Relaxed surfaces of NaN2GaSn (P63mc)

Miller indices refer to the conventional cell with roughly a = 3.2 Å, c = 15.2 Å. A slab's termination, or an adsorbate's site, needn't be the most stable one. Unless it was free, the lattice is the bulk crystal's, which may come from another functional.

A (0001) slab (4 Ga, 8 N, 4 Na and 4 Sn atoms), relaxed in r2SCAN with the first 10 atoms held:
20
Lattice="3.2386 0 0 0 5.6094 0 0 0 30.6905" pbc="T T F"
Sn 1.619 0.935 12.587
Sn 0 3.74 12.587
N 0 1.87 13.621
N 1.619 4.675 13.621
Na 0 0 15.345
Na 1.619 2.805 15.345
N 1.619 0.935 17.148
N 0 3.74 17.148
Ga 0 1.87 17.74
Ga 1.619 4.675 17.74
Na 0 0.096 7.71
N 1.619 4.716 9.182
N 0 1.843 9.28
Ga 0 3.711 9.696
Ga 1.619 0.971 9.878
Sn 0 1.852 20.459
Sn 1.619 4.684 20.581
N 1.619 0.966 21.494
N 0 3.69 21.567
Na 1.619 2.739 22.993

A (0001) slab (2 Ga, 4 N, 2 Na and 2 Sn atoms), relaxed in r2SCAN with the first 4 atoms held:
10
Lattice="3.2386 0 0 -1.6193 2.8047 0 0 0 27.9085" pbc="T T F"
N 0 1.87 11.971
Ga 1.619 0.935 12.563
Sn 1.619 0.935 15.345
N 0 1.87 16.379
Sn 0 1.87 7.355
N 1.619 0.935 8.447
Na 0 0 10.069
Na 0 0 18.016
N 1.619 0.935 20.087
Ga 0 1.87 20.537

A (10-13) slab (20 Ga, 40 N, 20 Na and 20 Sn atoms), relaxed in r2SCAN with the first 36 atoms held:
100
Lattice="6.4772 0 0 1.6193 17.9631 0 0 0 27.21" pbc="T T F"
N 3.239 1.087 11.611
N 6.477 1.087 11.611
Na 1.619 3.048 11.593
Na 4.858 3.048 11.593
N 3.239 5.078 11.611
N 6.477 5.078 11.611
N 3.239 13.841 12.024
N 6.477 13.841 12.024
Sn 3.239 17.698 11.953
Sn 6.477 17.698 11.953
Sn 1.619 8.498 12.366
Sn 4.858 8.498 12.366
Na 3.239 11.372 12.832
Na 6.477 11.372 12.832
Ga 1.619 13.926 13.128
Ga 4.858 13.926 13.128
Ga 3.239 4.726 13.541
Ga 6.477 4.726 13.541
N 3.239 8.973 13.676
N 6.477 8.973 13.676
Na 3.239 1.734 14.071
Na 6.477 1.734 14.071
N 1.619 3.765 14.089
N 4.858 3.765 14.089
N 3.239 17.736 14.089
N 6.477 17.736 14.089
Sn 1.619 16.384 14.431
Sn 4.858 16.384 14.431
N 1.619 12.527 14.502
N 4.858 12.527 14.502
Sn 3.239 7.184 14.844
Sn 6.477 7.184 14.844
Na 1.619 10.059 15.31
Na 4.858 10.059 15.31
Ga 3.239 12.613 15.606
Ga 6.477 12.613 15.606
Sn 1.651 11.692 7.297
Na 6.354 14.03 8.042
Na 3.277 14.153 8.083
N 6.573 11.726 8.644
Ga 7.739 16.743 8.567
Ga 5.199 16.758 8.564
N 3.185 11.759 8.663
Na 3.241 4.363 8.9
Na 6.474 4.361 8.901
Ga 3.241 7.431 9.094
Ga 6.477 7.427 9.095
N 1.618 2.565 9.167
N 4.857 2.586 9.166
N 1.622 6.433 9.198
N 4.858 6.43 9.197
Sn 3.24 1.355 9.41
Sn 6.473 1.353 9.407
N 1.63 15.171 9.609
N 4.84 15.173 9.611
Sn 3.245 10.049 9.746
Sn 6.483 10.036 9.745
Na 4.856 12.688 10.259
Na 1.626 12.724 10.387
Ga 3.236 15.295 10.753
Ga 6.476 15.266 10.764
N 1.623 10.231 11.133
N 4.864 10.264 11.109
Ga 1.62 6.003 11.169
Ga 4.858 5.992 11.161
Ga 1.619 3.412 16.03
Ga 4.858 3.415 16.011
N 4.858 7.681 16.108
N 1.619 7.601 16.196
Na 1.619 0.258 16.505
Na 4.858 0.26 16.506
N 3.239 2.515 16.511
N 6.477 2.515 16.511
N 1.619 16.315 16.544
N 4.858 16.315 16.544
N 3.239 11.166 16.988
N 6.477 11.166 16.989
Sn 3.239 14.995 17.045
Sn 6.477 14.995 17.045
Sn 4.858 5.86 17.297
Sn 1.619 5.889 17.714
Na 3.226 8.752 17.681
Na 6.489 8.752 17.682
Ga 1.619 11.877 17.897
Ga 4.858 11.869 17.903
Ga 3.238 1.782 18.312
Ga 6.478 1.782 18.312
N 3.404 6.535 18.689
N 6.312 6.535 18.689
N 1.619 1.033 18.831
N 4.858 1.036 18.832
N 3.239 15.031 19.13
N 6.477 15.031 19.129
Na 1.619 17.108 19.356
Na 4.858 17.108 19.353
Sn 1.619 13.843 19.94
Sn 4.858 13.848 19.946
N 1.625 9.327 19.986
Sn 4.858 6.589 20.226
N 1.621 9.375 21.08
